Relaxed structures: amorphous Ga30Ge25Se33Te12

A learned potential made each cell by melting and quenching, and DFT then relaxed it at 0 K.

A cell of the glass, with its volume free (Ga30Ge25Se33Te12), relaxed in r2SCAN+rVV10:
100
Lattice="13.8275 0 0 0 13.8275 0 0 0 13.8275" pbc="T T T"
Te 13.727 10.14 0.27
Se 1.776 5.511 0.376
Ga 5.503 6.813 0.614
Se 10.059 6.797 0.579
Ga 6.707 13.009 0.586
Ge 6.212 4.432 0.705
Ge 3.094 7.571 0.653
Ga 8.901 8.819 1.031
Se 5.412 10.874 0.978
Se 1.004 2.252 1.137
Ge 11.343 11.342 1.069
Se 4.618 2.678 1.244
Ga 1.27 13.637 1.429
Se 11.25 0.969 2.128
Ga 1.505 8.933 2.06
Ge 12.758 12.967 2.223
Se 6.851 7.999 2.273
Se 12.268 4.576 2.452
Se 7.732 3.989 2.553
Se 9.94 10.248 2.622
Ga 0.746 5.445 2.69
Ga 13.052 2.336 2.88
Ga 4.191 11.858 2.924
Se 3.003 0.061 3.043
Te 7.585 13.698 3.007
Ga 6.142 2.124 3.142
Se 13.796 7.618 3.36
Ga 7.709 6.198 3.729
Se 2.676 10.182 3.775
Se 2.264 4.195 3.995
Se 9.848 7.037 4.399
Ga 11.242 5.036 4.607
Ge 5.917 12.262 4.615
Se 4.432 7.207 4.801
Te 12.801 12.73 4.908
Se 7.025 10.134 5.094
Ge 13.128 1.544 5.275
Te 4.768 2.024 5.34
Te 9.481 3.147 5.272
Se 11.889 9.579 5.475
Ge 1.259 11.516 5.468
Ga 2.522 5.857 5.724
Ge 6.289 5.861 5.652
Ga 0.685 7.336 5.796
Se 9.475 12.469 5.807
Ga 5.403 8.837 6.399
Ge 0.206 9.57 6.523
Ga 6.042 13.777 6.589
Te 12.564 5.716 6.739
Se 1.126 1.672 6.922
Ga 11.26 1.939 6.928
Ga 5.654 3.904 6.951
Ge 9.727 6.939 7.02
Ge 8.18 10.956 7.226
Ga 1.924 13.165 7.186
Ga 10.284 9.489 7.255
Se 6.969 7.307 7.519
Se 3.532 9.609 7.634
Ge 9.932 0.015 7.702
Ge 9.401 4.368 7.678
Se 3.587 5.05 7.805
Se 4.077 13.694 8.131
Ge 7.647 0.629 8.334
Ge 7.356 3.11 8.498
Ga 13.418 2.022 8.897
Ge 0.047 10.05 8.912
Ge 11.518 3.758 9.003
Ga 3.845 11.485 9.062
Ge 11.468 10.221 9.262
Se 1.377 12.051 9.454
Ge 10.514 12.408 9.716
Ga 2.556 4.613 9.961
Ge 12.13 0.328 10.214
Se 0.626 6.105 10.292
Se 9.877 6.751 10.391
Ge 5.14 7.265 10.41
Te 10.133 2.028 10.604
Ga 7.191 13.549 10.634
Te 1.562 2.335 10.72
Ga 6.406 3.446 10.723
Se 5.58 11.306 10.748
Ge 0.638 8.52 10.786
Se 5.315 1.327 11.244
Ga 10.799 8.886 11.175
Se 4.494 5.015 11.397
Te 3.104 8.741 12.034
Ga 8.828 6.229 12.44
Se 6.655 7.545 12.413
Ge 10.862 12.022 12.415
Se 12.947 0.036 12.484
Te 8.62 10.106 12.457
Ge 12.735 8.212 12.593
Se 12.088 4.137 12.724
Ga 13.615 5.921 12.745
Ga 4.166 11.21 12.742
Ge 8.516 12.859 12.707
Ga 13.583 2.34 12.85
Te 8.054 3.694 12.783
Te 2.58 13.262 12.91
Ga 4.967 0.675 13.588

A cell of the glass, with its volume free (Ga30Ge25Se33Te12), relaxed in r2SCAN+rVV10:
100
Lattice="13.8352 0 0 0 13.8352 0 0 0 13.8352" pbc="T T T"
Ge 6.037 2.36 0.083
Se 1.966 8.586 0.096
Te 4.901 11.928 0.052
Ga 2.51 10.825 0.789
Ga 11.842 1.831 0.859
Se 9.562 0.665 1.073
Te 10.126 5.407 1.086
Se 8.013 8.74 1.095
Ga 4.286 5.885 1.217
Ge 8.802 11.01 1.241
Ga 5.069 0.42 1.298
Ge 13.629 8.273 1.381
Ga 0.224 5.738 1.518
Te 11.312 10.531 1.804
Se 2.978 1.546 1.862
Se 5.939 4.067 1.945
Ga 1.329 13.603 1.865
Ge 12.237 3.972 2.017
Se 4.693 8.101 2.336
Se 13.025 0.549 2.656
Ga 8.165 4.762 2.696
Se 2.444 5.209 2.743
Se 2.499 11.765 3.058
Ga 7.012 8.414 3.202
Ga 8.649 1.013 3.284
Ga 7.963 11.891 3.402
Ga 11.842 12.378 3.518
Te 6.218 0.094 3.667
Ge 10.363 7.213 3.921
Ga 3.034 7.265 3.936
Te 0.603 8.318 4.078
Ge 3.166 2.597 4.278
Ga 11.341 3.578 4.255
Se 8.893 3.117 4.351
Se 7.892 6.516 4.405
Se 9.743 13.131 4.615
Se 7.011 10.21 4.894
Ga 1.093 10.847 4.868
Ge 0.675 2.939 5
Se 10.832 9.152 5.501
Se 13.043 12.021 5.528
Se 11.347 5.594 5.582
Te 2.036 0.562 5.726
Se 12.319 2.012 5.847
Se 5.153 3.533 5.862
Se 4.156 7.259 6.083
Se 2.902 10.544 6.477
Ga 8.776 9.758 6.639
Ga 0.224 6.982 6.658
Ge 1.192 4.626 6.783
Ga 3.615 5.047 6.988
Ga 2.165 8.339 7.236
Ge 7.845 4.212 7.376
Se 7.745 1.615 7.474
Ge 11.962 8.08 7.482
Ga 5.351 2.07 7.831
Ge 10.212 4.77 7.761
Ge 3.513 0.504 7.866
Se 7.701 7.984 7.896
Se 9.546 11.594 8.026
Ga 11.921 3.041 8.1
Se 6.214 11.731 8.315
Ga 3.818 11.951 8.416
Se 13.093 10.119 8.455
Ga 9.948 7.045 8.67
Se 10.913 0.925 8.855
Te 0.499 3.631 9.144
Se 4.867 5.623 9.057
Ga 6.719 9.729 9.481
Ge 10.973 10.459 9.546
Se 0.448 13.289 9.506
Ge 1.939 1.34 9.566
Se 1.588 7.457 9.613
Ga 8.799 1.723 9.734
Ge 5.521 3.408 9.911
Ge 7.882 3.982 9.927
Ge 2.806 11.062 10.424
Ge 10.182 8.404 10.64
Ga 0.758 9.648 10.561
Ga 12.39 0.312 10.698
Ga 3.625 6.887 10.778
Te 4.695 9.282 11.193
Te 7.609 0.016 11.522
Se 11.624 4.013 11.474
Se 8.177 9.49 11.518
Se 8.013 5.594 11.692
Te 11.413 11.858 11.768
Ge 2.689 1.504 11.907
Ge 4.504 3.152 12.113
Ga 3.05 12.884 12.098
Ge 12.576 1.985 12.39
Te 11.869 7.62 12.375
Ga 9.582 4.077 12.642
Ga 8.832 11.672 12.627
Ge 3.638 5.382 12.738
Ge 13.38 9.881 12.755
Te 1.032 4.957 12.865
Ge 8.354 1.989 13.202
Ge 0.939 2.338 13.495
Se 0.981 12.482 13.58

A cell of the glass, with its volume free (Ga30Ge25Se33Te12), relaxed in r2SCAN+rVV10:
100
Lattice="13.7952 0 0 0 13.7952 0 0 0 13.7952" pbc="T T T"
Se 8.983 4.205 0.033
Ga 10.419 12.985 0.119
Ga 6.802 12.097 0.176
Ge 0.848 11.454 0.257
Se 0.85 8.659 0.445
Ga 2.786 3.954 0.598
Se 6.485 0.677 0.934
Se 2.286 1.433 0.944
Se 12.213 11.4 0.862
Ga 10.642 2.716 1.042
Ga 4.148 13.489 1.249
Se 12.708 4.024 1.317
Ge 6.156 5.649 1.513
Se 9.309 8.247 1.494
Ga 8.523 5.924 1.73
Ge 11.637 7.732 2.072
Ga 3.903 9.452 2.184
Se 9.687 13.08 2.45
Te 2.239 5.571 2.585
Se 6.951 11.319 2.592
Ga 12.1 12.621 2.929
Ga 11.683 5.456 3.003
Te 1.344 12.121 2.996
Ga 9.93 1.626 3.071
Te 5.97 3.513 3.127
Ge 4.494 11.709 3.059
Te 5.47 7.575 3.251
Ge 1.674 9.482 3.317
Ge 7.802 9.127 3.532
Ge 13.083 8.817 3.765
Se 9.376 5.231 3.89
Te 12.535 1.249 3.985
Ga 3.799 4.469 4.332
Ga 8.365 2.924 4.434
Te 2.484 2.163 4.648
Se 12.002 10.817 4.639
Se 6.323 0.408 5.162
Te 12.639 4.869 5.427
Ga 3.977 11.109 5.451
Se 2.416 9.272 5.623
Ge 12.716 7.523 5.919
Se 10.231 8.021 5.942
Se 9.457 12.218 6.059
Ga 4.215 0.936 6.167
Se 6.228 10.227 6.239
Ge 0.044 11.691 6.234
Se 4.276 5.606 6.353
Ge 12.503 0.21 6.474
Ga 1.048 3.526 6.459
Ga 7.117 12.465 6.615
Ge 8.525 2.346 6.891
Se 3.171 12.755 7.122
Ga 10.399 10.219 7.212
Ga 10.243 0.523 7.338
Ga 9.568 6.483 7.745
Se 0.243 1.673 7.82
Ge 2.427 5.051 7.751
Se 7.154 6.812 7.918
Se 9.892 4.028 8.165
Ga 13.258 8.036 8.315
Se 12.588 10.483 8.252
Se 4.592 1.919 8.419
Ge 3.123 9.144 8.436
Ga 6.857 9.198 8.379
Ga 7.069 1.671 8.736
Ge 1.724 7.09 8.924
Se 6.954 12.999 8.978
Se 8.927 10.181 9.143
Ga 4.534 13.247 9.218
Se 11.227 6.903 9.451
Ga 3.513 3.871 9.594
Ge 13.042 3.186 9.686
Te 10.681 13.325 9.71
Se 5.192 9.182 10.122
Ga 6.913 5.95 10.264
Ge 8.768 4.305 10.415
Te 1.718 10.35 10.484
Ga 9.877 8.554 10.734
Ge 4.105 11.378 10.75
Ga 12.418 1.059 10.858
Se 1.524 2.965 10.894
Se 7.92 2.063 11.031
Ge 4.699 5.343 11.137
Ge 2.498 6.513 11.216
Se 0.459 13.314 11.587
Se 4.421 0.652 11.671
Te 11.987 9.48 11.88
Te 7.802 7.717 12.03
Ge 10.143 5.607 12.124
Ga 2.108 1.003 12.337
Ga 2.405 8.573 12.41
Te 8.753 11.766 12.419
Ge 1.341 4.799 12.561
Ga 6.037 2.202 12.813
Ge 12.677 5.145 12.844
Ge 4.502 11.74 13.167
Se 11.63 1.16 13.286
Ge 5.002 4.377 13.412
Ge 12.588 7.596 13.56
Se 4.429 9.23 13.617

A cell of the glass, with its volume free (Ga30Ge25Se33Te12), relaxed in r2SCAN+rVV10:
100
Lattice="13.7185 0 0 0 13.7185 0 0 0 13.7185" pbc="T T T"
Se 2.853 1.743 0.033
Ge 1.353 5.927 0.151
Ge 7.105 4.467 0.422
Ga 1.321 8.234 0.995
Ge 7.499 12.201 0.998
Se 10.579 6.536 1.115
Se 0.244 4.234 1.449
Ge 4.975 5.072 1.526
Se 6.854 0.929 1.606
Se 7.274 8.234 1.637
Ga 8.89 4.985 2.01
Ga 4.327 11.359 2.041
Ge 3.409 9.055 2.119
Ge 1.444 1.056 2.206
Se 10.297 2.952 2.309
Ga 12.524 5.842 2.423
Te 10.196 12.811 2.406
Ge 5.221 7.347 2.566
Se 13.365 8.086 2.779
Ga 8.803 1.181 3.03
Se 4.991 3.464 3.292
Se 6.436 11.833 3.272
Se 13.297 11.359 3.384
Se 3.128 13.117 3.391
Ga 2.696 2.684 3.697
Te 9.969 9.139 3.864
Ga 11.987 13.302 4.189
Te 2.444 5.638 4.354
Se 13.25 1.546 4.511
Ga 11.407 3.092 4.463
Se 2.825 9.399 4.495
Ga 1.678 11.569 4.55
Te 8.099 5.34 4.553
Se 12.142 5.369 4.765
Ga 0.992 7.75 4.778
Ga 7.824 10.526 4.826
Ge 6.085 7.07 4.884
Ga 11.943 10.249 5.19
Ga 10.166 6.868 5.314
Ge 8.296 1.14 5.416
Ge 4.443 5.732 6.131
Ge 8.746 12.5 6.106
Ge 2.685 2.458 6.221
Ge 6.36 9.168 6.18
Se 10.155 2.31 6.405
Se 11.21 12.325 6.373
Se 5.161 13.215 6.585
Ga 6.369 1.797 6.719
Te 13.3 8.65 6.747
Te 1.025 12.241 6.934
Ge 4.678 3.496 7.142
Ga 2.869 0.269 7.176
Se 0.858 3.674 7.209
Ge 4.103 9.932 7.171
Ge 10.329 6.752 7.762
Se 8.062 9.024 7.851
Te 3.406 7.354 7.984
Se 8.11 5.809 8.167
Ga 9.394 3.857 8.259
Se 11.563 4.763 8.579
Se 8.209 12.293 8.592
Ga 5.738 12.738 8.927
Ga 0.904 2.32 9.078
Te 11.809 0.805 9.33
Te 7.607 2.258 9.397
Ga 11.584 8.092 9.424
Ga 4.81 3.069 9.564
Se 4.84 10.516 9.558
Se 10.893 10.498 9.578
Ga 6.658 8.877 9.756
Ge 1.339 11.488 9.921
Ge 1.972 0.277 9.99
Ga 9.247 0.286 9.967
Ge 5.15 6.835 10.15
Ge 4.422 0.727 10.162
Ge 12.619 12.112 10.359
Te 0.279 7.988 10.571
Ge 3.733 4.83 10.746
Se 0.442 3.536 11.213
Se 10.085 7.238 11.18
Ga 12.098 2.252 11.642
Ga 10.068 9.559 11.738
Se 7.633 9.83 11.846
Ge 13.52 5.812 12.007
Se 7.389 5.732 12.144
Se 10.138 3.446 12.179
Se 9.195 13.357 12.247
Ga 1.304 0.339 12.421
Te 4.128 7.966 12.523
Ga 11.513 12.591 12.479
Ga 4.765 0.78 12.573
Ga 11.152 5.556 12.61
Se 1.604 11.544 12.587
Ga 0.126 9.611 13.039
Ga 6.772 7.86 13.085
Ge 3.599 5.315 13.168
Ge 6.829 2.166 13.28
Te 5.117 11.97 13.327
Se 12.794 0.744 13.453
Se 11.435 10.342 13.576

A cell of the glass, with its volume free (Ga30Ge25Se33Te12), relaxed in r2SCAN+rVV10:
100
Lattice="13.8721 0 0 0 13.8721 0 0 0 13.8721" pbc="T T T"
Ga 6.847 10.985 0.03
Ge 1.253 5.864 0.074
Ga 13.501 7.685 0.084
Se 6.784 8.476 0.207
Se 8.096 1.313 0.519
Ga 3.004 12.05 0.925
Ge 8.995 11.73 1.02
Ga 11.429 4.256 1.244
Ge 3.316 6.612 1.205
Ga 5.068 4.894 1.428
Se 2.548 9.682 1.367
Te 1.268 0.056 1.61
Te 4.867 2.325 1.727
Se 13.863 4.409 1.703
Se 5.291 12.12 1.733
Se 9.778 6.041 1.756
Ga 8.484 2.477 2.586
Se 13.1 8.057 2.679
Ge 6.685 8.519 2.698
Ge 8.916 9.744 2.697
Ga 13.769 11.993 2.843
Se 11.017 2.515 2.915
Ga 4.659 9.976 2.89
Ga 8.141 12.754 3.123
Te 11.489 12.992 3.103
Ge 8.133 4.864 3.175
Ge 6.079 6.189 3.315
Ga 10.526 7.943 3.274
Ga 1.042 9.892 3.329
Ga 0.008 5.887 3.619
Ge 3.198 2.359 3.884
Se 2.338 5.555 3.892
Se 8.09 0.925 4.527
Ge 3.038 9.506 4.701
Te 3.604 13.619 4.662
Se 8.713 10.917 4.917
Ga 10.907 3.424 5.166
Ga 10.928 11.846 5.318
Ga 10.59 6.696 5.37
Ge 3.323 7.135 5.382
Ga 5.786 0.774 5.481
Se 5.162 3.141 5.483
Se 8.928 4.832 5.498
Se 12.605 5.209 5.58
Ge 5.676 6.302 5.909
Se 6.458 8.69 5.94
Te 12.641 9.926 6.057
Se 0.121 13.625 6.344
Se 1.644 3.162 7.03
Te 3.201 10.786 6.997
Ge 10.658 1.886 7.089
Ge 11.627 13.5 7.057
Te 1.397 7.331 7.23
Ga 0.678 11.433 7.331
Ga 4.037 3.108 7.63
Se 10.131 7.296 7.71
Ga 7.928 8.534 7.746
Te 6.482 13.579 7.848
Ga 11.048 9.488 8.127
Ga 0.95 1.154 8.287
Ga 8.521 1.515 8.265
Ge 3.599 8.433 8.49
Se 8.937 10.709 8.451
Ga 1.664 5.097 8.551
Se 7.163 3.48 8.688
Se 11.612 3.288 8.828
Ge 4.51 1.138 9.019
Se 4.059 5.065 9.14
Se 2.653 13.571 9.201
Ge 8.637 5.514 9.749
Ge 0.023 11.356 9.731
Te 11.761 13.06 9.695
Se 12.738 9.169 9.834
Ga 13.087 1.633 9.856
Se 7.092 7.784 9.918
Se 0.223 5.546 10.4
Se 2.316 9.11 10.434
Ga 8.065 9.871 10.669
Te 8.696 0.545 10.875
Ga 7.185 2.671 11.014
Ge 11.076 5.082 11.027
Se 6.173 11.218 11.446
Ga 3.797 4.196 11.492
Te 4.817 1.688 11.617
Ga 4.116 9.82 11.817
Ga 11.614 9.327 11.999
Ga 0.726 11.823 12.047
Ge 1.366 4.219 12.075
Ge 13.608 2.334 12.155
Se 9.693 10.614 12.192
Te 8.058 4.757 12.301
Se 3.101 12.066 12.404
Ge 11.473 3.363 12.825
Ge 5.348 5.504 12.893
Se 11.358 7.132 12.903
Ge 10.11 1.337 13.031
Ge 13.78 0.07 13.089
Ge 4.566 7.808 13.202
Se 13.35 10.168 13.527
Se 11.507 13.279 13.471

A cell of the glass, with its volume free (Ga30Ge25Se33Te12), relaxed in r2SCAN+rVV10:
100
Lattice="13.8449 0 0 0 13.8449 0 0 0 13.8449" pbc="T T T"
Se 9.438 10.535 0.162
Ge 2.143 1.961 0.292
Ge 9.971 3.13 0.274
Te 6.474 3.22 0.451
Ga 12.401 3.588 0.576
Se 13.283 11.602 0.6
Ge 6.709 0.571 0.735
Ge 9.209 0.658 0.894
Se 13.523 1.441 0.945
Se 9.352 5.594 0.904
Te 3.404 6.304 1.115
Ga 0.352 9.346 1.203
Ga 11.213 7.054 1.562
Ge 4.113 10.111 1.724
Ge 7.298 6.554 1.881
Ga 4.583 4.122 2.05
Ge 10.072 12.359 2.039
Ga 3.801 12.62 2.043
Se 13.002 5.436 2.153
Se 2.974 2.465 2.519
Se 10.683 8.778 3.085
Te 5.84 0.092 3.186
Ga 3.304 8.301 3.216
Ga 8.347 8.391 3.248
Ga 13.672 1.012 3.344
Se 6.732 10.138 3.347
Ga 7.934 12.211 3.473
Se 6.171 5.182 3.559
Te 0.755 8.715 3.641
Te 1.629 12.885 3.611
Se 10.318 2.998 3.758
Ga 12.116 4.509 4.209
Te 12.082 12.758 4.155
Se 0.216 3.089 4.717
Ga 8.287 4.51 5.153
Se 7.916 7.354 5.437
Se 4.227 7.711 5.389
Ga 2.567 0.049 5.821
Se 11.864 6.409 5.841
Ga 10.178 13.585 5.751
Ge 10.544 2.088 6.008
Se 3.123 2.329 6.012
Se 8.3 12.162 6.084
Se 7.14 2.102 6.173
Ge 6.245 9.128 6.22
Te 3.846 11.814 6.582
Ga 12.886 2.186 6.659
Ge 2.239 8.382 6.853
Se 1.669 5.79 6.984
Ga 9.666 6.912 7.115
Ge 12.217 12.512 7.094
Se 0.352 0.178 7.255
Ga 5.036 2.345 7.425
Se 13.381 10.481 7.408
Ga 7.43 0.051 7.644
Ga 9.013 3.06 7.646
Se 5.121 4.783 7.757
Ga 13.248 5.865 7.793
Se 9.731 9.287 7.9
Ge 6.104 8.216 8.549
Se 12.502 3.645 8.577
Ge 9.074 5.233 8.827
Se 9.427 0.874 8.913
Ga 2.961 5.03 8.881
Ga 3.726 8.562 8.945
Ge 5.413 0.512 8.956
Ga 11.845 9.517 8.979
Ge 3.629 12.741 9.009
Ge 6.74 5.994 9.228
Ga 1.296 13.389 9.689
Ga 8.024 9.023 9.751
Te 12.934 7.375 9.883
Te 2.452 2.685 10.003
Ge 3.594 10.636 10.272
Se 7.46 11.393 10.419
Ga 13.719 2.744 10.517
Se 1.184 11.033 10.767
Ge 10.422 5.962 10.943
Te 3.144 6.733 10.862
Se 11.542 11.108 10.887
Se 13.375 0.463 11.006
Ga 8.482 1.422 11.095
Ge 6.058 1.254 11.153
Ge 5.574 5.592 11.44
Se 8.912 7.846 11.63
Se 9.248 3.591 11.858
Ga 5.391 11.144 11.888
Ga 9.32 11.665 11.884
Ge 4.949 3.24 12.147
Te 13.372 4.623 12.265
Se 10.006 0.089 12.478
Ge 2.461 3.921 12.537
Ge 5.278 13.453 12.8
Ga 1.51 11.751 13.052
Ga 11.701 10.213 13.171
Se 12.618 8.013 13.583
Ge 5.726 6.791 13.714
Se 2.407 9.532 13.753
Te 6.058 9.463 13.818
Ge 3.022 13.535 13.764
